Relaxed structures from a DFT study of these cases:
- N on O's site with added F near the interface of amorphous Al2O3 on amorphous InGaZnO4
- N on O's site near the interface of amorphous Al2O3 on amorphous InGaZnO4

They can include metastable forms and reference structures, such as a clean host or a free molecule. Learned potentials proposed many of the starting structures, and made any amorphous part.

A periodic cell (Al52FGa20In20NO157Zn20, charge +1, net moment 1 μB), relaxed in r2SCAN:
271
Lattice="11 0 0 0 11 0 0 0 25.6374" pbc="T T T"
O 7.583 9.493 0.222
Ga 8.309 3.762 0.323
O 0.286 9.924 0.251
In 2.583 3.95 0.508
Zn 6.978 0.268 0.704
Zn 3.572 0.536 0.693
O 5.714 7.194 0.668
Ga 5.7 5.305 1.079
O 8.983 5.332 1.111
In 3.587 7.517 1.087
In 9.416 9.095 1.051
O 5.856 3.239 1.176
In 10.96 6.151 1.191
O 1.399 7.728 1.154
O 3.846 5.388 1.334
O 9.09 2.661 1.613
Zn 10.989 2.898 1.646
O 3.336 9.826 1.625
O 3.099 2.197 1.654
O 0.42 0.976 1.754
Zn 1.46 9.649 1.856
O 0.938 4.467 2.184
O 5.814 0.287 2.358
O 8.771 10.629 2.438
O 9.615 7.561 2.541
Ga 5.765 2.122 2.564
O 6.389 5.56 2.871
Zn 8.441 5.822 2.958
Ga 10.344 0.32 3.075
O 4.29 7.7 3.093
Ga 2.825 2.021 3.445
Zn 8.828 2.89 3.503
O 0.36 9.734 3.491
In 4.249 9.881 3.52
O 0.993 6.703 3.701
O 7.132 2.11 3.813
O 4.574 2.697 3.886
Zn 4.953 4.709 3.955
Ga 1.298 4.862 3.981
Ga 10.697 7.989 3.983
In 7.355 10.926 4.104
O 2.897 0.376 4.223
Zn 2.827 7.108 4.207
O 9.351 4.551 4.264
In 6.029 7.325 4.279
O 1.606 2.997 4.364
O 10.071 1.469 4.484
O 6.007 9.393 4.481
O 3.168 5.189 4.561
O 7.925 6.895 4.991
Zn 1.552 10.184 5.021
O 2.889 8.81 5.094
Ga 5.718 2.434 5.472
O 6.151 4.248 5.518
O 8.733 10.047 5.458
Zn 0.093 2.939 5.652
O 10.64 8.128 5.791
O 6.613 0.919 5.928
O 0.815 4.895 5.905
In 8.258 4.988 5.957
O 5.046 6.805 6.096
In 2.765 4.044 6.372
In 9.726 0.534 6.464
O 4.136 2.331 6.556
In 8.642 8.229 6.579
Zn 0.247 6.513 6.746
O 0.775 10.741 6.712
In 3.802 8.223 6.88
Zn 2.721 0.927 6.971
O 9.711 2.607 7.039
O 1.478 2.51 7.154
O 4.141 10.36 7.184
Zn 5.616 5.342 7.315
O 9.359 6.299 7.397
O 1.696 7.652 7.611
In 6.33 10.798 7.603
O 7.409 4.393 7.779
O 7.011 8.808 7.773
Ga 0.752 9.262 7.849
O 3.968 4.487 8.033
O 8.401 0.394 8.14
In 8.064 2.532 8.499
Ga 4.362 2.675 8.52
O 6.039 1.836 8.613
O 10.07 9.04 8.626
In 0.219 3.035 8.769
O 3.284 1.125 9.021
Zn 8.479 5.502 9.026
O 4.136 8.293 8.979
Ga 3.798 10.202 9.038
O 5.899 6.064 9.198
O 1.909 9.773 9.275
O 10.903 1.146 9.609
O 9.412 3.807 9.641
Zn 2.216 7.623 9.605
In 6.249 8.08 9.569
O 5.579 10.318 9.795
O 1.652 3.884 9.995
In 9.333 10.904 9.98
Zn 1.63 0.533 10.066
Ga 9.932 7.891 10.137
O 8.257 7.056 10.237
Ga 4.659 5.235 10.271
O 4.494 3.357 10.355
O 0.442 6.923 10.373
Zn 6.088 1.28 10.488
O 8.037 1.497 10.586
O 3.175 6.353 10.719
Ga 2.837 3.028 11.202
O 9.726 9.357 11.31
In 1.134 5.317 11.57
O 2.2 1.378 11.68
In 9.217 2.839 11.675
O 3.155 9.123 11.731
Zn 4.747 10.179 11.795
O 5.448 5.91 11.924
Zn 7.501 6.267 12.017
Ga 4.186 7.417 11.96
O 5.276 0.902 12.148
O 5.779 8.52 12.059
O 10.981 3.626 12.264
O 8.146 4.507 12.43
O 2.769 4.266 12.533
O 10.1 1.073 12.781
F 5.446 3.138 12.925
Ga 0.934 1.269 13.011
Ga 9.756 8.942 13.118
O 8.222 7.805 13.223
Ga 2.21 9.1 13.316
O 0.516 8.254 13.421
Zn 4.082 5.16 13.534
O 0.513 5.612 13.626
O 3.336 7.185 13.552
Ga 6.18 1.207 13.665
Ga 6.632 8.57 13.789
O 7.745 2.139 13.85
N 5.833 4.112 13.881
O 1.529 10.756 13.896
Al 0.09 3.97 14.055
Al 7.827 4.01 14.092
O 1.008 2.486 14.349
O 6.463 10.362 14.265
O 9.51 9.946 14.614
Al 0.62 6.963 14.656
In 9.389 1.078 14.838
O 9.471 3.736 14.859
O 3.089 9.204 15.041
O 7.482 5.563 15.05
O 5.752 7.663 15.249
O 5.426 1.457 15.408
Al 3.63 7.518 15.382
O 4.131 5.743 15.514
O 10.202 7.262 15.626
Al 1.97 10.453 15.642
O 1.954 6.769 15.744
O 3.105 3.427 15.83
Al 5.85 5.761 15.869
Al 6.292 10.986 15.949
Al 1.447 2.526 16.092
O 0.689 4.269 16.082
Al 2.455 5.062 16.148
Al 8.65 6.514 16.062
Al 9.838 9.005 16.098
O 2.304 1.011 16.305
O 7.973 0.302 16.362
Al 4.631 2.76 16.395
O 8.196 8.263 16.392
O 0.489 9.694 16.38
O 10.588 1.878 16.522
Al 9.875 3.589 16.696
O 5.822 4.091 16.68
O 5.529 9.741 16.872
Al 6.535 8.231 16.979
O 8.96 5.161 17.193
O 8.132 2.827 17.279
O 3.937 7.685 17.327
O 6.662 6.402 17.391
Al 7.317 4.336 17.616
O 2.75 10.175 17.688
Al 7.984 1.2 17.877
O 4.341 1.957 17.925
O 2.531 5.224 17.905
Al 4.187 9.308 17.917
O 1.587 2.6 18.077
Al 1.003 9.609 18.091
Al 2.674 1.069 18.152
Al 2.735 6.888 18.388
O 10.366 3.537 18.524
O 6.515 0.55 18.633
O 1.388 7.978 18.591
O 10.199 9.122 18.564
Al 10.94 1.809 18.674
Al 1.177 4.317 18.695
O 6.767 8.501 18.754
O 0.912 0.224 18.851
O 9.379 0.862 18.863
O 0.145 5.772 18.915
Al 9.486 5.067 19.235
Al 7.228 6.789 19.186
O 7.483 4.762 19.33
O 8.965 6.85 19.35
Al 10.714 7.462 19.299
Al 5.15 1.531 19.479
O 4.572 9.351 19.676
Al 9.507 10.312 19.695
Al 6.405 9.967 19.828
O 3.387 0.9 19.883
O 3.477 6.755 19.986
O 1.896 4.262 20.387
O 5.967 6.397 20.379
O 0.493 1.934 20.471
O 6.023 2.814 20.463
O 8.016 10.187 20.537
Al 0.997 0.214 20.747
Al 6.172 4.631 20.809
Al 4.866 7.771 20.788
O 5.606 0.366 20.884
O 2.097 9.783 20.876
O 9.792 4.721 20.96
O 0.13 7.496 21.026
Al 3.784 10.497 20.971
Al 2.971 5.49 21.101
O 10.477 10.37 21.114
Al 1.321 3.014 21.517
O 6.226 8.79 21.488
O 4.401 4.579 21.653
Al 6.625 1.67 21.839
Al 0.077 5.799 21.838
Al 1.685 8.193 21.801
O 3.63 8.259 22.039
O 1.844 6.298 22.192
Al 7.615 9.628 22.169
O 8.29 2.351 22.268
O 7.211 4.864 22.315
Al 8.896 4.206 22.41
O 2.717 2.467 22.524
O 1.02 0.491 22.562
O 0.451 3.993 22.664
O 3.897 10.956 22.775
Al 4.165 3.381 22.938
Al 10.631 10.255 22.904
O 7.005 0.114 23.029
O 9.084 9.09 23.018
O 5.633 2.412 23.141
O 9.8 5.95 23.108
Al 2.493 0.866 23.333
O 0.79 8.875 23.299
O 5.043 6.446 23.612
Al 6.599 5.769 23.721
Al 4.16 7.914 23.662
Al 9.294 7.471 23.783
Al 5.371 10.838 23.769
Al 8.725 1.736 23.891
O 10.017 0.545 24.21
O 9.331 3.553 24.226
O 7.594 7.177 24.208
O 5.37 9.132 24.272
Al 0.114 3.954 24.357
O 4.077 3.488 24.702
O 2.842 8.054 24.789
O 2.167 0.537 24.989
Al 5.73 2.653 25.033
Al 1.058 8.401 25.033
O 6.712 4.619 25.108
O 7.518 1.963 25.195
O 1.01 5.17 25.235
O 10.283 7.669 25.247
Al 6.57 8.23 25.217
O 5.215 0.823 25.25
O 0.611 2.59 25.36
Al 0.462 0.756 25.518

A periodic cell (Al52FGa20In20NO157Zn20, charge +2), relaxed in r2SCAN:
271
Lattice="11 0 0 0 11 0 0 0 25.6374" pbc="T T T"
O 7.571 9.501 0.22
O 0.274 9.929 0.239
Ga 8.297 3.777 0.33
In 2.571 3.958 0.512
Zn 6.985 0.28 0.723
Zn 3.571 0.541 0.705
O 5.684 7.199 0.652
Ga 5.685 5.314 1.085
O 8.967 5.352 1.106
In 3.57 7.527 1.098
In 9.402 9.102 1.055
O 5.852 3.25 1.182
In 10.947 6.156 1.182
O 1.387 7.732 1.153
O 3.832 5.396 1.344
O 9.088 2.681 1.615
Zn 10.987 2.912 1.645
O 3.315 9.837 1.645
O 0.408 0.987 1.745
O 3.093 2.204 1.663
Zn 1.438 9.654 1.854
O 0.935 4.489 2.173
O 5.794 0.3 2.366
O 8.741 10.652 2.418
O 9.6 7.575 2.548
Ga 5.744 2.135 2.569
O 6.378 5.586 2.872
Zn 8.426 5.844 2.952
Ga 10.318 0.337 3.055
O 4.273 7.715 3.109
Ga 2.815 2.04 3.454
Zn 8.81 2.915 3.503
O 0.335 9.752 3.488
In 4.222 9.899 3.54
O 0.974 6.721 3.716
O 7.117 2.127 3.814
O 4.561 2.721 3.893
Zn 4.943 4.731 3.952
Ga 1.294 4.883 3.979
Ga 10.674 8.008 3.995
In 7.326 10.939 4.103
Zn 2.804 7.133 4.22
O 2.888 0.408 4.269
O 1.581 3.022 4.344
O 9.336 4.579 4.261
In 6.007 7.344 4.301
O 10.055 1.488 4.462
O 5.976 9.413 4.508
O 3.163 5.215 4.574
O 7.905 6.926 5.009
Zn 1.521 10.207 5.02
O 2.864 8.834 5.112
O 8.711 10.047 5.435
Ga 5.722 2.467 5.471
O 6.146 4.281 5.518
Zn 0.091 2.962 5.639
O 10.629 8.158 5.807
O 6.607 0.946 5.936
O 0.819 4.914 5.918
In 8.24 5.014 5.953
O 5.043 6.835 6.14
In 9.702 0.553 6.417
In 2.775 4.092 6.393
O 4.144 2.383 6.565
In 8.617 8.254 6.593
Zn 0.236 6.531 6.742
O 0.739 10.763 6.71
Zn 2.746 0.956 6.934
In 3.783 8.254 6.898
O 9.709 2.624 7.013
O 1.49 2.529 7.135
O 4.134 10.393 7.198
Zn 5.621 5.38 7.354
O 9.349 6.323 7.394
O 1.683 7.662 7.63
In 6.312 10.833 7.617
O 7.389 4.423 7.788
O 7.012 8.85 7.833
Ga 0.733 9.271 7.826
O 8.405 0.408 8.102
O 3.975 4.521 8.079
In 8.059 2.544 8.468
Ga 4.36 2.696 8.532
O 6.034 1.859 8.623
O 10.064 9.045 8.645
In 0.244 3.07 8.732
O 3.252 1.171 9.017
Zn 8.486 5.518 9.015
O 4.11 8.335 8.998
Ga 3.767 10.25 9.052
O 5.903 6.103 9.283
O 1.876 9.815 9.258
O 9.435 3.825 9.581
Zn 2.211 7.661 9.632
In 6.21 8.137 9.617
O 10.836 1.249 9.72
O 5.531 10.383 9.84
In 9.322 10.876 9.93
Zn 1.576 0.565 10.041
O 1.644 3.909 10.018
Ga 9.944 7.883 10.152
Ga 4.636 5.237 10.275
O 8.279 7.036 10.257
O 4.499 3.369 10.393
O 0.471 6.956 10.444
Zn 6.081 1.343 10.527
O 8.028 1.476 10.542
O 3.18 6.359 10.739
Ga 2.82 3.016 11.197
O 9.719 9.357 11.31
In 9.348 2.764 11.519
In 1.15 5.342 11.642
O 2.192 1.364 11.664
O 3.123 9.154 11.73
Zn 4.679 10.266 11.808
Zn 7.509 6.173 11.94
O 5.418 5.87 12.043
Ga 4.155 7.428 11.976
O 5.737 8.537 11.996
O 5.098 1.072 12.142
O 10.977 3.668 12.267
O 8.072 4.355 12.275
O 2.77 4.226 12.568
O 10.14 1.055 12.739
Ga 0.964 1.215 13.014
Ga 9.739 8.918 13.1
O 8.185 7.782 13.182
Ga 2.191 9.025 13.342
Zn 4.266 4.947 13.429
O 3.224 7.272 13.523
O 0.448 8.226 13.549
Ga 5.985 1.297 13.668
O 7.69 1.916 13.705
O 0.408 5.606 13.72
Ga 6.601 8.586 13.719
F 5.804 3.55 13.802
Al 7.734 3.689 13.844
O 1.558 10.716 13.902
Al 0.029 3.926 14.059
O 6.327 10.358 14.191
O 0.987 2.449 14.342
O 9.493 9.942 14.579
In 9.374 1.066 14.768
O 9.376 3.506 14.79
N 7.309 5.32 14.832
Al 0.523 6.935 14.797
O 8.293 6.05 14.967
O 3.095 9.182 15.1
O 5.823 7.65 15.235
O 4.156 5.681 15.314
Al 3.589 7.481 15.32
O 5.383 1.447 15.446
Al 2.004 10.456 15.647
O 1.969 6.715 15.747
O 3.094 3.404 15.807
Al 5.778 5.816 15.935
Al 6.269 10.965 15.877
O 10.32 7.353 16.017
Al 1.434 2.475 16.084
O 0.633 4.215 16.057
Al 2.416 5.01 16.086
Al 9.886 9.127 16.102
O 7.941 0.294 16.296
O 2.364 1.004 16.312
Al 4.608 2.757 16.413
O 0.505 9.806 16.418
O 10.601 1.809 16.532
O 8.273 8.491 16.578
Al 9.846 3.48 16.655
O 5.8 4.138 16.722
Al 8.851 6.781 16.873
Al 6.575 8.303 16.943
O 5.525 9.747 16.852
O 8.926 5.005 17.122
O 8.1 2.724 17.306
O 6.822 6.454 17.294
O 4.017 7.601 17.287
Al 7.315 4.215 17.639
O 2.791 10.155 17.711
Al 7.972 1.088 17.863
O 2.551 5.171 17.853
Al 4.211 9.252 17.906
O 4.357 1.984 17.958
O 1.594 2.577 18.063
Al 1.058 9.611 18.114
Al 2.697 1.055 18.17
Al 2.791 6.826 18.346
O 10.357 3.48 18.509
O 1.461 7.939 18.523
O 6.508 0.488 18.65
Al 10.941 1.759 18.65
O 10.302 9.112 18.643
Al 1.205 4.267 18.677
O 9.385 0.785 18.836
O 8.979 6.843 18.829
O 6.694 8.45 18.761
O 0.955 0.226 18.865
O 0.156 5.726 18.869
Al 9.51 4.984 19.162
Al 7.181 6.75 19.151
Al 10.825 7.442 19.217
O 7.489 4.795 19.304
Al 5.164 1.51 19.497
O 4.554 9.328 19.683
Al 9.522 10.272 19.725
Al 6.387 9.941 19.845
O 3.401 0.892 19.899
O 3.496 6.712 19.961
O 1.889 4.244 20.376
O 5.974 6.378 20.382
O 0.472 1.931 20.463
O 6.045 2.811 20.457
O 8.017 10.098 20.526
Al 0.986 0.218 20.762
Al 6.147 4.615 20.849
Al 4.857 7.756 20.797
O 5.619 0.355 20.897
O 9.713 4.829 20.912
O 2.07 9.768 20.861
O 0.085 7.484 20.964
Al 3.767 10.475 20.977
Al 2.956 5.477 21.094
O 10.461 10.397 21.149
Al 1.294 3.007 21.517
O 6.208 8.773 21.503
O 4.387 4.566 21.651
Al 0.038 5.82 21.815
Al 1.657 8.195 21.794
Al 6.63 1.667 21.852
O 3.602 8.248 22.028
O 1.804 6.298 22.152
Al 7.6 9.618 22.184
O 8.296 2.364 22.269
O 7.203 4.866 22.324
Al 8.902 4.226 22.411
O 2.682 2.495 22.549
O 1.027 0.491 22.569
O 0.347 3.987 22.616
O 3.886 10.961 22.772
Al 10.62 10.267 22.927
O 7.002 0.117 23.028
Al 4.151 3.382 22.952
O 9.072 9.093 23.032
O 5.622 2.415 23.138
O 9.779 5.969 23.095
Al 2.492 0.878 23.346
O 0.767 8.86 23.288
O 5.028 6.449 23.571
Al 6.583 5.775 23.729
Al 4.147 7.92 23.658
Al 9.275 7.478 23.8
Al 5.364 10.848 23.772
Al 8.726 1.757 23.901
O 10.014 0.561 24.212
O 9.317 3.572 24.236
O 7.575 7.184 24.213
Al 0.103 3.958 24.344
O 5.358 9.138 24.263
O 4.071 3.494 24.711
O 2.83 8.057 24.786
O 2.166 0.54 24.999
Al 5.725 2.66 25.041
Al 1.047 8.401 25.033
O 6.695 4.628 25.11
O 7.511 1.973 25.197
O 1.002 5.178 25.209
Al 6.554 8.243 25.221
O 5.209 0.83 25.253
O 0.611 2.6 25.346
O 10.273 7.671 25.253
Al 0.459 0.765 25.52

A periodic cell (Al52FGa20In20NO157Zn20, charge +2), relaxed in r2SCAN:
271
Lattice="11 0 0 0 11 0 0 0 25.6374" pbc="T T T"
O 7.55 9.478 0.234
Ga 8.277 3.747 0.316
O 0.251 9.912 0.253
In 2.561 3.941 0.504
Zn 6.929 0.251 0.682
Zn 3.531 0.527 0.675
O 5.679 7.187 0.659
In 9.387 9.081 1.047
Ga 5.678 5.302 1.068
O 8.961 5.316 1.102
In 3.559 7.507 1.084
O 1.373 7.714 1.148
O 5.839 3.228 1.181
In 10.935 6.136 1.16
O 3.825 5.376 1.345
O 9.069 2.646 1.605
Zn 10.969 2.893 1.632
O 3.316 9.828 1.636
O 0.407 0.972 1.748
O 3.089 2.187 1.658
Zn 1.441 9.637 1.838
O 0.921 4.464 2.182
O 5.811 0.277 2.377
O 9.619 7.544 2.537
O 8.768 10.604 2.458
Ga 5.761 2.112 2.569
O 6.388 5.558 2.86
Zn 8.444 5.811 2.945
Ga 10.341 0.308 3.067
O 4.292 7.704 3.09
Ga 2.831 2.009 3.445
Zn 8.824 2.878 3.489
O 0.369 9.732 3.493
In 4.252 9.885 3.514
O 1.016 6.707 3.719
O 7.128 2.105 3.828
O 4.578 2.692 3.906
Zn 4.967 4.699 3.938
Ga 1.31 4.87 3.968
Ga 10.708 7.985 3.966
In 7.348 10.912 4.104
O 9.387 4.532 4.245
Zn 2.843 7.116 4.218
O 2.921 0.388 4.275
In 6.039 7.32 4.259
O 1.638 3.013 4.374
O 10.09 1.466 4.481
O 6 9.383 4.506
O 3.196 5.198 4.572
O 7.937 6.878 4.973
Zn 1.557 10.175 5.015
O 2.908 8.816 5.109
Ga 5.754 2.437 5.47
O 6.185 4.251 5.511
O 8.727 10.045 5.465
Zn 0.107 2.945 5.628
O 10.656 8.143 5.776
O 6.613 0.908 5.944
O 0.84 4.898 5.913
In 8.318 4.981 5.939
O 5.095 6.825 6.118
In 2.783 4.029 6.34
In 9.751 0.531 6.438
In 8.653 8.214 6.549
O 4.183 2.381 6.612
Zn 0.295 6.541 6.718
O 0.814 10.756 6.723
In 3.857 8.265 6.876
Zn 2.771 0.913 6.962
O 9.739 2.618 7.033
O 1.525 2.5 7.146
O 4.169 10.376 7.228
Zn 5.726 5.37 7.263
O 9.408 6.299 7.37
O 1.731 7.67 7.625
In 6.382 10.762 7.611
O 7.443 4.427 7.774
O 7.065 8.766 7.806
Ga 0.829 9.299 7.87
O 4.017 4.557 8.028
O 8.44 0.409 8.112
In 8.077 2.545 8.494
Ga 4.397 2.617 8.556
O 10.148 9.099 8.646
O 6.077 1.84 8.658
In 0.239 3.034 8.726
O 3.311 1.108 9.048
Zn 8.554 5.516 8.999
O 4.165 8.29 8.981
Ga 3.872 10.208 9.111
O 1.963 9.766 9.345
O 5.958 6.046 9.355
O 9.445 3.814 9.635
Zn 2.268 7.638 9.601
In 6.267 8.089 9.629
O 10.945 1.19 9.669
Ga 4.388 5.224 9.788
O 5.682 10.296 9.765
O 1.621 3.985 9.95
In 9.385 10.905 9.927
Zn 1.674 0.539 10.107
Ga 10.043 7.977 10.146
O 8.408 7.089 10.196
O 4.403 3.43 10.338
O 0.529 6.976 10.412
Zn 6.159 1.133 10.503
O 8.081 1.472 10.556
O 3.351 6.409 10.739
Ga 2.773 3.098 11.207
O 9.812 9.424 11.334
In 9.256 2.782 11.642
In 0.898 5.284 11.566
O 2.166 1.447 11.706
O 5.835 8.296 11.938
O 3.295 9.262 11.901
Zn 8.089 6.35 11.981
Ga 4.121 7.526 11.988
O 5.23 1.034 12.125
O 0.033 3.494 12.306
O 8.485 4.584 12.4
Zn 4.979 10.194 12.36
O 2.571 4.397 12.46
O 6.011 5.787 12.69
O 10.033 1.063 12.851
Ga 0.886 1.335 13.029
O 8.353 7.862 13.206
Ga 9.811 9.109 13.168
Ga 2.156 9.19 13.346
O 0.514 8.28 13.446
F 4.74 3.359 13.48
Ga 5.81 1.878 13.597
O 0.266 5.634 13.627
O 3.388 7.095 13.563
N 6.167 5.067 13.705
O 7.545 2.379 13.766
Zn 3.624 5.057 13.799
Ga 6.682 8.381 13.758
O 1.497 10.817 13.924
Al 7.956 4.136 14.015
O 6.228 10.142 14.033
Al 0.082 3.953 14.112
O 1.042 2.505 14.388
Al 0.521 6.971 14.679
O 9.502 10.003 14.711
In 9.256 1.16 14.844
O 9.47 3.584 14.873
O 3.061 9.188 15.029
O 7.685 5.614 15.057
O 5.76 7.566 15.206
O 5.248 1.403 15.315
Al 3.587 7.494 15.398
O 4.073 5.718 15.598
Al 6.152 10.903 15.646
Al 5.859 5.693 15.66
O 1.907 6.734 15.687
Al 1.978 10.474 15.669
O 10.205 7.303 15.768
O 3.049 3.458 15.859
Al 1.414 2.518 16.134
O 0.636 4.274 16.09
O 7.765 0.379 16.196
Al 2.376 5.067 16.236
Al 8.652 6.569 16.231
Al 9.838 9.046 16.22
O 2.327 1.032 16.321
Al 4.578 2.74 16.368
O 8.155 8.318 16.408
O 0.521 9.703 16.382
O 5.865 4.022 16.469
O 10.58 1.853 16.558
Al 9.836 3.544 16.736
O 5.497 9.725 16.761
Al 6.48 8.2 16.926
O 8.954 5.111 17.215
O 8.096 2.796 17.293
O 6.682 6.342 17.3
O 3.896 7.69 17.319
Al 7.266 4.321 17.557
O 2.758 10.18 17.684
Al 7.866 1.141 17.799
O 4.341 1.995 17.931
Al 4.207 9.318 17.896
O 2.468 5.237 17.966
O 1.561 2.598 18.087
Al 1.022 9.601 18.085
Al 2.669 1.084 18.165
Al 2.721 6.899 18.425
O 10.329 3.503 18.549
O 10.149 9.102 18.459
O 6.458 0.488 18.645
Al 10.88 1.766 18.636
O 1.353 7.966 18.595
Al 1.12 4.293 18.744
O 6.645 8.45 18.709
O 0.879 0.205 18.839
O 9.306 0.786 18.751
O 0.087 5.75 18.92
Al 7.155 6.748 19.147
Al 9.423 5.044 19.213
O 7.406 4.747 19.287
O 8.902 6.846 19.269
Al 10.667 7.441 19.267
Al 5.133 1.513 19.485
Al 9.46 10.275 19.641
O 4.526 9.343 19.672
Al 6.356 9.938 19.82
O 3.37 0.897 19.876
O 3.443 6.741 20.013
O 0.433 1.91 20.449
O 1.845 4.239 20.414
O 5.923 6.375 20.373
O 5.996 2.795 20.468
O 7.982 10.113 20.499
Al 0.944 0.197 20.729
Al 6.13 4.611 20.806
Al 4.829 7.754 20.797
O 5.576 0.347 20.896
O 9.716 4.736 20.944
O 2.055 9.776 20.859
O 0.071 7.497 20.999
Al 3.747 10.484 20.967
Al 2.925 5.469 21.121
O 10.427 10.344 21.072
Al 1.255 2.977 21.521
O 6.184 8.77 21.483
O 4.358 4.554 21.659
Al 6.595 1.655 21.838
Al 0.015 5.797 21.813
Al 1.639 8.184 21.787
O 3.583 8.258 22.037
O 1.779 6.292 22.181
Al 7.58 9.607 22.151
O 8.259 2.338 22.267
O 7.17 4.845 22.312
Al 8.862 4.192 22.41
O 0.965 0.478 22.54
O 2.658 2.453 22.534
O 0.36 3.961 22.645
O 3.852 10.945 22.769
Al 4.123 3.35 22.936
Al 10.582 10.238 22.877
O 6.984 0.097 23.021
O 9.047 9.076 23.005
O 5.591 2.378 23.142
O 9.76 5.939 23.103
Al 2.44 0.842 23.321
O 0.75 8.868 23.286
O 5.006 6.449 23.598
Al 6.559 5.76 23.712
Al 4.125 7.92 23.657
Al 9.257 7.459 23.777
Al 5.338 10.839 23.752
Al 8.688 1.717 23.889
O 9.981 0.527 24.203
O 9.289 3.54 24.235
O 7.558 7.167 24.203
Al 0.075 3.935 24.348
O 5.339 9.133 24.264
O 4.048 3.473 24.703
O 2.81 8.057 24.789
O 2.124 0.513 24.979
Al 5.698 2.641 25.033
Al 1.025 8.396 25.02
O 6.674 4.611 25.103
O 7.482 1.948 25.194
O 0.987 5.147 25.219
O 10.254 7.658 25.238
Al 6.536 8.224 25.207
O 5.183 0.807 25.251
O 0.579 2.575 25.351
Al 0.421 0.742 25.509
